Relaxed crystal structures

Pd2CuSn (P4/mmm), relaxed in r2SCAN:
{"group": "P4/mmm", "cell": {"a": 4.011, "c": 3.816}, "sites": [["Sn", "1a", 0, 0, 0], ["Cu", "1c", 0.5, 0.5, 0], ["Pd", "2e", 0, 0.5, 0.5]]}

Pd3CuIn4 (Im-3m), relaxed in r2SCAN:
{"group": "Im-3m", "cell": {"a": 6.511}, "sites": [["Cu", "2a", 0, 0, 0], ["Pd", "6b", 0, 0.5, 0.5], ["In", "8c", 0.25, 0.25, 0.25]]}

Mg4Pd3Cu (Im-3m), relaxed in r2SCAN:
{"group": "Im-3m", "cell": {"a": 6.304}, "sites": [["Cu", "2a", 0, 0, 0], ["Pd", "6b", 0, 0.5, 0.5], ["Mg", "8c", 0.25, 0.25, 0.25]]}

Pd3CuZn5 (P-31m), relaxed in r2SCAN:
{"group": "P-31m", "cell": {"a": 7.378, "c": 5.224}, "sites": [["Zn", "1a", 0, 0, 0], ["Zn", "1b", 0, 0, 0.5], ["Cu", "2c", "1/3", "2/3", 0], ["Zn", "2d", "1/3", "2/3", 0.5], ["Pd", "6k", 0.3279, 0, 0.3239], ["Zn", "6k", 0.3421, 0, 0.8306]]}

Pd3CuZn5 (C2/m), no spin, relaxed in r2SCAN:
{"group": "C2/m", "cell": {"a": 8.24, "b": 11.734, "c": 5.277, "beta": 105.14}, "sites": [["Zn", "2a", 0, 0, 0], ["Zn", "2c", 0, 0, 0.5], ["Cu", "4g", 0, 0.3337, 0], ["Zn", "4h", 0, 0.3326, 0.5], ["Pd", "4i", 0.6568, 0, 0.3263], ["Pd", "8j", 0.153, 0.1649, 0.3172], ["Zn", "4i", 0.6666, 0, 0.8335], ["Zn", "8j", 0.1769, 0.1692, 0.8276]]}

Pd3CuZn5 (C2/m), relaxed in r2SCAN:
{"group": "C2/m", "cell": {"a": 8.24, "b": 11.734, "c": 5.277, "beta": 105.14}, "sites": [["Zn", "2a", 0, 0, 0], ["Zn", "2c", 0, 0, 0.5], ["Cu", "4g", 0, 0.3337, 0], ["Zn", "4h", 0, 0.3326, 0.5], ["Pd", "4i", 0.6568, 0, 0.3263], ["Pd", "8j", 0.153, 0.1649, 0.3172], ["Zn", "4i", 0.6666, 0, 0.8335], ["Zn", "8j", 0.1769, 0.1692, 0.8276]]}

Sr3Pd2Cu (P-3m1), relaxed in r2SCAN:
{"group": "P-3m1", "cell": {"a": 5.261, "c": 6.44}, "sites": [["Cu", "1a", 0, 0, 0], ["Sr", "1b", 0, 0, 0.5], ["Pd", "2d", "1/3", "2/3", 0.673], ["Sr", "2d", "1/3", "2/3", 0.1715]]}

Pd3CuZn5 (I4mm), relaxed in r2SCAN:
{"group": "I4mm", "cell": {"a": 3.099, "c": 25.568}, "sites": [["Zn", "2a", 0, 0, 0], ["Pd", "2a", 0, 0, 0.5557], ["Zn", "2a", 0, 0, 0.1134], ["Pd", "2a", 0, 0, 0.6707], ["Zn", "2a", 0, 0, 0.2266], ["Cu", "2a", 0, 0, 0.7788], ["Zn", "2a", 0, 0, 0.3312], ["Pd", "2a", 0, 0, 0.8878], ["Zn", "2a", 0, 0, 0.4437]]}

Pd3CuZn4 (P4/mmm), no spin, relaxed in r2SCAN:
{"group": "P4/mmm", "cell": {"a": 2.931, "c": 12.629}, "sites": [["Cu", "1a", 0, 0, 0], ["Zn", "2h", 0.5, 0.5, 0.1149], ["Pd", "2g", 0, 0, 0.2437], ["Zn", "2h", 0.5, 0.5, 0.3711], ["Pd", "1b", 0, 0, 0.5]]}
